Relaxed structures from a DFT study of Ba on Mo's site in free-standing monolayer 2H-MoS2

They can include metastable forms and reference structures, such as a clean host or a free molecule. Learned potentials proposed many of the starting structures, and made any amorphous part.

A slab (BaMo35S72, charge -1, net moment 1 μB), relaxed in rev-vdW-DF2:
108
Lattice="19.0201 0 0 -9.5101 16.4719 0 0 0 19" pbc="T T F"
S -0.03 2.593 7.643
S -7.197 15.133 7.637
S 7.261 15.204 7.642
S 15.772 1.877 7.945
S 3.184 1.828 7.965
S -1.664 4.845 8.04
S 1.638 4.833 8.03
S -6.116 12.6 8.048
S 6.148 12.638 8.028
S 9.521 12.791 7.961
S -4.463 15.467 8.046
S 4.488 15.492 8.037
S 6.39 1.824 8.111
S 12.612 1.833 8.111
S 4.776 4.617 8.097
S 7.933 4.579 8.149
S 14.23 4.635 8.113
S 9.511 7.312 8.149
S 7.9 10.026 8.097
S 11.127 10.024 8.112
S 3.071 12.759 8.149
S 9.506 1.821 8.168
S 11.081 4.585 8.155
S 6.332 7.325 8.152
S 12.687 7.33 8.17
S -3.178 7.398 8.17
S -0.005 7.436 8.151
S 3.173 7.394 8.153
S -4.685 10.017 8.174
S 4.694 10.028 8.152
S -1.56 10.076 8.206
S 1.563 10.08 8.196
S -3.056 12.745 8.164
S 0.005 12.786 8.204
S -1.508 15.521 8.172
S 1.516 15.527 8.166
Ba -9.453 16.448 8.445
Mo -1.629 2.92 9.435
Mo 6.172 16.423 9.435
Mo 1.579 2.937 9.46
Mo -7.742 13.602 9.454
Mo 7.763 13.638 9.456
Mo -6.141 16.371 9.457
Mo 4.745 2.742 9.603
Mo 14.251 2.754 9.609
Mo 9.508 10.989 9.603
Mo 4.673 13.683 9.648
Mo 7.922 2.75 9.715
Mo 11.084 2.754 9.719
Mo 6.34 5.49 9.704
Mo 9.504 5.494 9.724
Mo 12.667 5.496 9.72
Mo -3.206 5.562 9.698
Mo -0.003 5.587 9.652
Mo 3.196 5.553 9.68
Mo 4.752 8.239 9.737
Mo 7.925 8.235 9.705
Mo 11.09 8.235 9.717
Mo -6.289 10.913 9.703
Mo 6.3 10.928 9.678
Mo -4.652 13.667 9.668
Mo -3.086 16.462 9.7
Mo 3.093 16.468 9.694
Mo -4.751 8.235 9.762
Mo -1.585 8.261 9.767
Mo 1.587 8.262 9.756
Mo -3.139 10.96 9.774
Mo 0.006 10.979 9.792
Mo 3.15 10.969 9.755
Mo -1.55 13.711 9.772
Mo 1.565 13.715 9.764
Mo 0.003 16.47 9.758
S -0.001 1.89 10.811
S -7.827 15.501 10.843
S 7.879 15.532 10.806
S 3.071 1.767 11.017
S 15.925 1.788 11.02
S 9.516 12.927 11.016
S 6.288 1.847 11.238
S 12.714 1.846 11.243
S 4.737 4.531 11.229
S 14.268 4.537 11.244
S -1.591 4.575 11.172
S 1.587 4.595 11.178
S 7.954 10.103 11.229
S 11.054 10.102 11.24
S -6.317 12.793 11.192
S 6.329 12.803 11.174
S -4.724 15.545 11.193
S 4.755 15.564 11.169
S 9.503 1.853 11.303
S 7.912 4.577 11.285
S 11.089 4.578 11.293
S -3.176 7.318 11.329
S 0.004 7.319 11.31
S 3.181 7.318 11.307
S 6.352 7.314 11.287
S 9.501 7.33 11.286
S 12.657 7.315 11.306
S -4.754 10.053 11.332
S 4.765 10.06 11.307
S -3.154 12.803 11.325
S 3.177 12.812 11.308
S -1.572 15.563 11.33
S 1.587 15.564 11.325
S -1.576 10.06 11.363
S 1.596 10.062 11.352
S 0.012 12.81 11.361

A slab (BaMo35S72, charge -2), relaxed in rev-vdW-DF2:
108
Lattice="19.0201 0 0 -9.5101 16.4719 0 0 0 19" pbc="T T F"
S 0.001 2.568 7.666
S -7.283 15.187 7.664
S 7.289 15.19 7.666
S 3.209 1.851 7.961
S 15.816 1.852 7.961
S -1.647 4.844 8.026
S 1.65 4.843 8.026
S -6.138 12.623 8.026
S 6.142 12.623 8.025
S 9.512 12.768 7.96
S -4.49 15.478 8.026
S 4.493 15.478 8.025
S 6.395 1.825 8.092
S 9.512 1.819 8.144
S 12.629 1.826 8.091
S 4.779 4.624 8.091
S 7.936 4.581 8.133
S 11.088 4.581 8.133
S 14.245 4.624 8.091
S 6.332 7.326 8.144
S 9.512 7.31 8.133
S 12.692 7.326 8.144
S -3.172 7.401 8.141
S 0.002 7.439 8.134
S 3.175 7.4 8.141
S -4.686 10.023 8.141
S 4.69 10.023 8.141
S 7.896 10.022 8.091
S 11.128 10.023 8.091
S -3.066 12.753 8.134
S 3.07 12.752 8.133
S -1.512 15.52 8.141
S 1.516 15.52 8.141
S -1.56 10.08 8.178
S 1.563 10.08 8.177
S 0.002 12.784 8.177
Ba 0.003 0 8.631
Mo -1.604 2.946 9.453
Mo 1.608 2.945 9.453
Mo -7.761 13.608 9.452
Mo 7.765 13.608 9.452
Mo -6.154 16.391 9.453
Mo 6.158 16.39 9.452
Mo 4.757 2.746 9.593
Mo 14.266 2.746 9.593
Mo 0.002 5.598 9.642
Mo 9.512 10.98 9.593
Mo -4.66 13.673 9.642
Mo 4.664 13.673 9.641
Mo 7.93 2.748 9.694
Mo 11.093 2.748 9.694
Mo 6.346 5.492 9.694
Mo 9.512 5.491 9.704
Mo 12.678 5.492 9.694
Mo -3.197 5.57 9.673
Mo 3.2 5.569 9.673
Mo -4.747 8.24 9.73
Mo 4.75 8.24 9.73
Mo 7.928 8.231 9.694
Mo 11.096 8.231 9.694
Mo -1.583 8.268 9.742
Mo 1.587 8.268 9.742
Mo -6.284 10.917 9.673
Mo 6.288 10.917 9.672
Mo -3.14 10.965 9.742
Mo 3.144 10.965 9.742
Mo -1.555 13.711 9.742
Mo 1.559 13.71 9.741
Mo -3.086 16.457 9.673
Mo 0.002 16.464 9.73
Mo 3.089 16.458 9.672
Mo 0.002 10.981 9.768
S 0.001 1.958 10.863
S -7.812 15.492 10.863
S 7.816 15.493 10.862
S 3.089 1.782 11.014
S 15.936 1.782 11.013
S 9.512 12.908 11.013
S 6.302 1.839 11.219
S 12.722 1.839 11.219
S 4.745 4.536 11.219
S 14.279 4.536 11.219
S -1.592 4.609 11.17
S 1.595 4.608 11.17
S 7.955 10.096 11.218
S 11.069 10.096 11.219
S -6.314 12.788 11.17
S 6.317 12.788 11.169
S -4.721 15.547 11.17
S 4.724 15.547 11.169
S 9.512 1.846 11.277
S 7.923 4.573 11.267
S 11.101 4.573 11.267
S -3.175 7.328 11.301
S 0.002 7.331 11.295
S 3.179 7.327 11.301
S 6.356 7.313 11.277
S 9.512 7.326 11.267
S 12.668 7.313 11.277
S -4.751 10.057 11.301
S -1.582 10.067 11.336
S 1.586 10.067 11.335
S 4.755 10.057 11.3
S -3.159 12.806 11.294
S 0.002 12.811 11.335
S 3.163 12.806 11.294
S -1.574 15.56 11.301
S 1.578 15.56 11.3
